Relaxed crystal structures

Li2NiF4 (I4/mmm), relaxed in r2SCAN:
{"group": "I4/mmm", "cell": {"a": 3.987, "c": 8.535}, "sites": [["Ni", "2a", 0, 0, 0], ["Li", "4d", 0, 0.5, 0.25], ["F", "4c", 0, 0.5, 0], ["F", "4e", 0, 0, 0.232]]}

NaLi3F4 (I4/mmm), relaxed in r2SCAN+U:
{"group": "I4/mmm", "cell": {"a": 4.237, "c": 8.197}, "sites": [["Na", "2a", 0, 0, 0], ["Li", "2b", 0, 0, 0.5], ["Li", "4d", 0, 0.5, 0.25], ["F", "4c", 0, 0.5, 0], ["F", "4e", 0, 0, 0.267]]}

Li2NiF4 (Pbam), relaxed in r2SCAN+U:
{"group": "Pbam", "cell": {"a": 4.875, "b": 9.59, "c": 2.937}, "sites": [["Li", "4g", 0.0206, 0.2863, 0], ["Ni", "2b", 0, 0, 0.5], ["F", "4g", 0.2182, 0.0889, 0], ["F", "4h", 0.2286, 0.8269, 0.5]]}

Na2NiF4 (Pbam), relaxed in r2SCAN+U:
{"group": "Pbam", "cell": {"a": 5.548, "b": 9.506, "c": 3.12}, "sites": [["Na", "4g", 0.0712, 0.3184, 0], ["Ni", "2b", 0, 0, 0.5], ["F", "4g", 0.2279, 0.0455, 0], ["F", "4h", 0.1331, 0.8077, 0.5]]}
